Relaxed point defects in MgZn2Te3 (Cc)

Each is one defect in a periodic cell, named by the atoms that it adds and removes. Nearby atoms may have rearranged, and its site needn't be the most stable one. Unless it was free, the lattice is the bulk crystal's, which may come from another functional.

One interstitial Zn atom (Mg16Te48Zn33, charge +2), relaxed in r2SCAN+rVV10:
97
Lattice="5.0005 0 -14.2909 -15.1871 0 -0.0118 -7.5936 13.1869 -0.0059" pbc="T T T"
Te -7.716 5.43 -13.459
Te -0.113 5.413 -13.458
Te -11.455 12.014 -13.466
Te -3.862 12.022 -13.468
Te -7.583 1.097 -13.391
Te -11.53 3.446 -13.367
Te -3.916 3.403 -13.365
Te -11.372 7.7 -13.36
Te -3.805 7.664 -13.357
Te -15.293 9.991 -13.391
Te -7.703 9.99 -13.361
Te 0.003 1.127 -13.344
Zn -16.57 12.184 -12.473
Zn -0.067 1.114 -10.696
Zn -7.591 1.189 -10.66
Zn -11.45 3.375 -10.717
Zn -3.849 3.369 -10.708
Mg -7.646 5.485 -10.7
Mg -0.052 5.463 -10.702
Zn -11.427 7.675 -10.717
Zn -3.855 7.673 -10.713
Zn -7.66 9.944 -10.705
Mg -11.427 12.067 -10.709
Zn -15.179 9.85 -10.645
Mg -3.967 12.061 -10.628
Te -5.114 1.197 -9.895
Te 2.441 1.229 -9.892
Te -8.936 7.794 -9.897
Te -1.359 7.771 -9.886
Te -8.97 3.222 -9.79
Te -1.375 3.212 -9.787
Te -12.631 5.527 -9.788
Te -5.038 5.515 -9.779
Te -12.716 9.796 -9.788
Te -5.178 9.76 -9.785
Te -16.419 12.104 -9.797
Te -8.822 12.115 -9.786
Mg -12.737 1.144 -7.144
Mg -5.113 1.159 -7.129
Zn -8.883 3.276 -7.132
Zn -1.316 3.268 -7.132
Zn -12.691 5.518 -7.142
Zn -5.099 5.51 -7.132
Mg -16.486 7.704 -7.134
Mg -8.913 7.735 -7.137
Zn -12.695 9.834 -7.131
Zn -5.132 9.847 -7.131
Zn -8.904 12.108 -7.139
Zn -16.516 12.108 -6.912
Te -13.983 12.01 -6.351
Te -10.191 5.412 -6.339
Te -2.605 5.411 -6.315
Te -6.399 12.005 -6.341
Te -10.115 1.123 -6.218
Te -2.499 1.093 -6.22
Te -14.016 3.421 -6.244
Te -6.415 3.412 -6.213
Te -13.881 7.683 -6.21
Te -6.298 7.679 -6.215
Te -17.823 9.969 -6.234
Te -10.216 10.008 -6.224
Zn -10.134 1.115 -3.566
Zn -2.564 1.132 -3.589
Zn -13.968 3.389 -3.611
Zn -6.354 3.355 -3.567
Mg -10.152 5.493 -3.592
Mg -2.569 5.484 -3.567
Zn -13.946 7.707 -3.57
Zn -6.358 7.678 -3.58
Zn -17.727 9.931 -3.576
Zn -10.16 9.927 -3.585
Mg -13.952 12.076 -3.573
Mg -6.365 12.074 -3.596
Te -7.64 1.2 -2.761
Te -0.049 1.212 -2.806
Te -11.445 7.791 -2.764
Te -3.861 7.806 -2.755
Te -11.477 3.211 -2.692
Te -3.871 3.218 -2.655
Te -15.143 5.536 -2.659
Te -15.249 9.814 -2.659
Te -7.663 9.803 -2.685
Te -18.931 12.112 -2.696
Te -11.308 12.119 -2.653
Te -7.548 5.517 -2.65
Mg -15.25 1.249 -0.1
Zn -11.316 3.459 -0.109
Zn -7.652 9.768 -0.077
Zn -18.884 12.106 -0.091
Zn -11.614 12.129 -0.067
Mg -7.61 1.149 -0.017
Zn -3.812 3.281 -0.022
Zn -15.209 5.526 -0.03
Zn -7.6 5.509 -0.022
Mg -18.942 7.633 -0.047
Mg -11.411 7.73 -0.026
Zn -15.194 9.855 -0.018

One interstitial Zn atom (Mg16Te48Zn33), relaxed in r2SCAN+rVV10:
97
Lattice="5.0005 0 -14.2909 -15.1871 0 -0.0118 -7.5936 13.1869 -0.0059" pbc="T T T"
Mg -10.211 1.073 -14.258
Mg -2.612 1.123 -14.29
Zn -2.589 5.502 -14.292
Mg -13.996 7.722 -14.299
Mg -6.399 7.714 -14.292
Te -3.945 11.893 -13.563
Te -7.69 5.389 -13.485
Te -0.097 5.416 -13.473
Te -11.46 11.978 -13.485
Te -7.489 1.073 -13.412
Te 0.016 1.068 -13.376
Te -11.533 3.438 -13.418
Te -3.888 3.403 -13.368
Te -11.385 7.675 -13.366
Te -3.784 7.654 -13.366
Te -15.32 9.986 -13.382
Te -7.726 9.962 -13.373
Zn -10.092 1.168 -11.563
Mg -3.843 12.086 -10.796
Zn -7.538 1.064 -10.715
Zn -0.085 1.091 -10.724
Zn -11.485 3.353 -10.729
Zn -3.819 3.367 -10.72
Mg -7.622 5.493 -10.732
Mg -0.046 5.477 -10.721
Zn -11.422 7.688 -10.723
Zn -3.839 7.7 -10.72
Zn -15.209 9.908 -10.728
Zn -7.622 9.929 -10.724
Mg -11.423 12.042 -10.731
Te -5.068 1.195 -9.887
Te -8.921 7.787 -9.906
Te -1.338 7.78 -9.903
Te 2.387 1.193 -9.846
Te -8.912 3.233 -9.76
Te -1.345 3.216 -9.795
Te -12.622 5.528 -9.783
Te -5.02 5.52 -9.791
Te -12.73 9.787 -9.805
Te -5.134 9.812 -9.815
Te -16.386 12.061 -9.774
Te -8.818 12.086 -9.791
Mg -16.485 7.723 -7.158
Mg -8.887 7.72 -7.151
Zn -12.68 9.845 -7.153
Zn -5.085 9.85 -7.17
Mg -12.703 1.127 -7.114
Mg -5.077 1.127 -7.123
Zn -8.881 3.263 -7.099
Zn -1.286 3.258 -7.142
Zn -12.688 5.504 -7.138
Zn -5.083 5.503 -7.145
Zn -16.463 12.078 -7.133
Zn -8.882 12.086 -7.142
Te -10.184 5.417 -6.325
Te -2.581 5.409 -6.327
Te -13.96 12.001 -6.331
Te -6.381 11.988 -6.325
Te -10.067 1.075 -6.221
Te -2.457 1.084 -6.208
Te -13.998 3.402 -6.216
Te -6.388 3.394 -6.216
Te -13.87 7.681 -6.225
Te -6.266 7.679 -6.239
Te -17.797 9.981 -6.233
Te -10.199 9.981 -6.23
Zn -10.14 1.085 -3.571
Zn -2.529 1.084 -3.56
Zn -13.939 3.335 -3.568
Zn -6.342 3.336 -3.566
Mg -10.146 5.472 -3.57
Mg -2.551 5.462 -3.568
Zn -13.933 7.682 -3.578
Zn -6.333 7.67 -3.593
Zn -17.735 9.92 -3.583
Zn -10.14 9.928 -3.579
Mg -13.959 12.054 -3.581
Mg -6.353 12.056 -3.571
Te -7.637 1.188 -2.758
Te -11.433 7.784 -2.758
Te -3.839 7.774 -2.754
Te -0.03 1.185 -2.728
Te -11.446 3.198 -2.667
Te -3.857 3.187 -2.66
Te -15.121 5.51 -2.66
Te -15.252 9.782 -2.66
Te -7.646 9.769 -2.691
Te -18.919 12.089 -2.665
Te -11.345 12.099 -2.686
Te -7.528 5.506 -2.648
Zn -7.602 9.79 -0.052
Zn -11.355 3.266 -0.024
Zn -3.834 3.26 -0.017
Zn -15.193 5.52 -0.019
Zn -15.193 9.822 -0.011
Zn -18.952 12.052 -0.024
Zn -11.445 12.054 -0.049

One interstitial Zn atom (Mg16Te48Zn33, charge +1, atomic moments summing to 0.6 μB), relaxed in r2SCAN+rVV10:
97
Lattice="5.0005 0 -14.2909 -15.1871 0 -0.0118 -7.5936 13.1869 -0.0059" pbc="T T T"
Zn -2.587 5.503 -14.29
Te -7.674 5.414 -13.487
Te -0.082 5.412 -13.474
Te -11.473 12.002 -13.482
Te -3.889 11.979 -13.488
Te -7.551 1.088 -13.379
Te 0.021 1.076 -13.376
Te -11.491 3.403 -13.389
Te -3.89 3.397 -13.364
Te -11.375 7.682 -13.372
Te -3.777 7.67 -13.362
Te -15.303 9.984 -13.382
Te -7.709 9.982 -13.368
Zn -10.086 1.203 -11.516
Zn -7.485 1.087 -10.69
Zn -0.063 1.091 -10.746
Zn -3.807 3.365 -10.72
Zn -11.495 3.453 -10.707
Mg -7.613 5.51 -10.747
Mg -0.069 5.486 -10.725
Zn -11.424 7.723 -10.733
Zn -3.826 7.664 -10.721
Zn -15.217 9.924 -10.746
Zn -7.65 9.926 -10.722
Mg -11.408 12.039 -10.732
Mg -3.898 11.962 -10.712
Te -5.047 1.19 -9.872
Te 2.471 1.194 -9.899
Te -8.932 7.781 -9.893
Te -1.333 7.801 -9.889
Te -8.924 3.221 -9.769
Te -1.329 3.202 -9.793
Te -5.019 5.503 -9.781
Te -12.645 5.575 -9.78
Te -5.177 9.733 -9.778
Te -12.749 9.806 -9.798
Te -16.418 12.117 -9.794
Te -8.803 12.106 -9.789
Mg -12.685 1.13 -7.124
Mg -5.088 1.13 -7.106
Zn -8.89 3.254 -7.069
Zn -1.288 3.26 -7.136
Zn -12.681 5.518 -7.129
Zn -5.079 5.509 -7.132
Mg -16.485 7.727 -7.142
Mg -8.89 7.733 -7.134
Zn -5.095 9.831 -7.125
Zn -12.68 9.852 -7.142
Zn -16.483 12.1 -7.114
Zn -8.883 12.092 -7.138
Te -10.178 5.417 -6.327
Te -2.578 5.408 -6.324
Te -13.978 12.002 -6.334
Te -6.375 11.996 -6.343
Te -10.077 1.082 -6.201
Te -2.467 1.087 -6.214
Te -13.987 3.405 -6.239
Te -6.394 3.403 -6.216
Te -13.869 7.687 -6.216
Te -6.279 7.67 -6.207
Te -17.796 9.992 -6.228
Te -10.2 9.996 -6.219
Zn -10.128 1.09 -3.552
Zn -2.553 1.086 -3.57
Zn -6.339 3.339 -3.56
Zn -13.918 3.356 -3.59
Mg -10.137 5.47 -3.565
Mg -2.549 5.472 -3.568
Zn -13.928 7.69 -3.569
Zn -6.334 7.675 -3.562
Zn -17.724 9.928 -3.573
Zn -10.132 9.926 -3.569
Mg -6.334 12.041 -3.589
Mg -13.941 12.057 -3.574
Te -7.625 1.187 -2.757
Te -0.028 1.187 -2.809
Te -11.426 7.78 -2.76
Te -3.833 7.783 -2.754
Te -11.441 3.199 -2.654
Te -3.848 3.198 -2.652
Te -15.118 5.51 -2.655
Te -15.242 9.791 -2.657
Te -7.646 9.786 -2.66
Te -18.914 12.1 -2.652
Te -11.321 12.096 -2.651
Te -7.523 5.504 -2.64
Mg -15.195 1.103 -0.099
Mg -7.6 1.129 -0.006
Zn -11.361 3.288 -0.013
Zn -3.824 3.254 -0.007
Zn -15.168 5.531 -0.017
Mg -18.987 7.725 -0.016
Mg -11.388 7.732 -0.01
Zn -15.188 9.849 -0.011
Zn -7.588 9.819 -0.019
Zn -18.966 12.055 -0.014
Zn -11.409 12.076 -0.014
